Relaxed structures: Fm-3m CaSe(100) on I-42m Cu2ZnSiTe4(001)

2 cells of CaSe(100) on 1 of Cu2ZnSiTe4(001), with [010] along [100]; the film is strained by +0.5% and +0.5% in the plane and +0.0% along its normal. The learned potential PET-MAD placed the film on the substrate, for up to three pairs of terminations. DFT then relaxed up to 6 Å on each side of the interface, with the rest of the substrate held and the rest of the film rigid, and the same atoms of each slab alone.

The strained slab of Fm-3m CaSe(100) alone (14 Ca and 14 Se atoms), relaxed in r2SCAN+rVV10:
28
Lattice="5.952 0 0 0 5.952 0 0 0 32" pbc="T T F"
Se 4.706 1.727 7.105
Se 1.729 4.703 7.106
Ca 1.73 1.725 7.218
Ca 4.707 4.702 7.217
Se 1.73 1.725 10.104
Ca 4.706 1.724 10.064
Ca 1.731 4.699 10.063
Se 4.706 4.701 10.104
Ca 1.73 1.724 13.039
Se 4.706 1.724 13.039
Se 1.73 4.7 13.039
Ca 4.706 4.7 13.039
Se 1.73 1.724 16
Ca 4.706 1.724 16
Ca 1.73 4.7 16
Se 4.706 4.7 16
Ca 1.73 1.724 18.961
Se 4.706 1.724 18.961
Se 1.73 4.7 18.961
Ca 4.706 4.7 18.961
Se 1.73 1.725 21.894
Ca 4.709 1.725 21.936
Ca 1.733 4.701 21.936
Se 4.706 4.701 21.894
Ca 1.733 1.726 24.783
Ca 4.709 4.702 24.783
Se 4.708 1.727 24.895
Se 1.732 4.703 24.895
